Relaxed crystal structures

PbHfBr6 (P-31c), relaxed in r2SCAN+rVV10:
{"group": "P-31c", "cell": {"a": 6.852, "c": 12.738}, "sites": [["Pb", "2b", 0, 0, 0], ["Hf", "2c", "1/3", "2/3", 0.25], ["Br", "12i", 0.0083, 0.3669, 0.1333]]}

PbHfF6 (Cmme), relaxed in r2SCAN+rVV10:
{"group": "Cmme", "cell": {"a": 7.455, "b": 11.256, "c": 5.227}, "sites": [["Hf", "4a", 0.25, 0, 0], ["Pb", "4g", 0, 0.25, 0.4612], ["F", "8m", 0, 0.0661, 0.169], ["F", "16o", 0.3131, 0.1292, 0.2543]]}

PbThF6 (P-6), relaxed in r2SCAN+rVV10:
{"group": "P-6", "cell": {"a": 6.29, "c": 3.851}, "sites": [["Th", "1c", "1/3", "2/3", 0], ["Pb", "1f", "2/3", "1/3", 0.5], ["F", "3j", 0.404, 0.3441, 0], ["F", "3k", 0.5851, 0.6972, 0.5]]}

PbHfF6 (P-6), relaxed in r2SCAN+rVV10:
{"group": "P-6", "cell": {"a": 6.148, "c": 3.493}, "sites": [["Hf", "1c", "1/3", "2/3", 0], ["Pb", "1f", "2/3", "1/3", 0.5], ["F", "3j", 0.3897, 0.3644, 0], ["F", "3k", 0.5754, 0.7024, 0.5]]}

PbThF6 (P-62c), relaxed in r2SCAN+rVV10:
{"group": "P-62c", "cell": {"a": 6.197, "c": 7.613}, "sites": [["Th", "2a", 0, 0, 0], ["Pb", "2d", "2/3", "1/3", 0.25], ["F", "6g", 0.3683, 0, 0], ["F", "6h", 0.2374, 0.2443, 0.25]]}

PbThF6 (P31c), relaxed in r2SCAN+rVV10:
{"group": "P31c", "cell": {"a": 6.234, "c": 7.617}, "sites": [["Pb", "2b", "1/3", "2/3", 0], ["Th", "2a", 0, 0, 0.2267], ["F", "6c", 0.0059, 0.2424, 0.4762], ["F", "6c", 0.0195, 0.6435, 0.2222]]}

PbThF6 (Pmma), relaxed in r2SCAN+rVV10:
{"group": "Pmma", "cell": {"a": 7.376, "b": 3.891, "c": 7.97}, "sites": [["Pb", "2e", 0.25, 0, 0.2291], ["Th", "2f", 0.25, 0.5, 0.7374], ["F", "2e", 0.25, 0, 0.553], ["F", "2f", 0.25, 0.5, 0.0219], ["F", "4i", 0.084, 0, 0.8408], ["F", "4j", 0.0519, 0.5, 0.3406]]}

PbZrF6 (Pmma), relaxed in r2SCAN+rVV10:
{"group": "Pmma", "cell": {"a": 7.155, "b": 3.503, "c": 8.039}, "sites": [["Pb", "2e", 0.25, 0, 0.2622], ["Zr", "2f", 0.25, 0.5, 0.7755], ["F", "2e", 0.25, 0, 0.5925], ["F", "2f", 0.25, 0.5, 0.0348], ["F", "4i", 0.086, 0, 0.8593], ["F", "4j", 0.009, 0.5, 0.338]]}
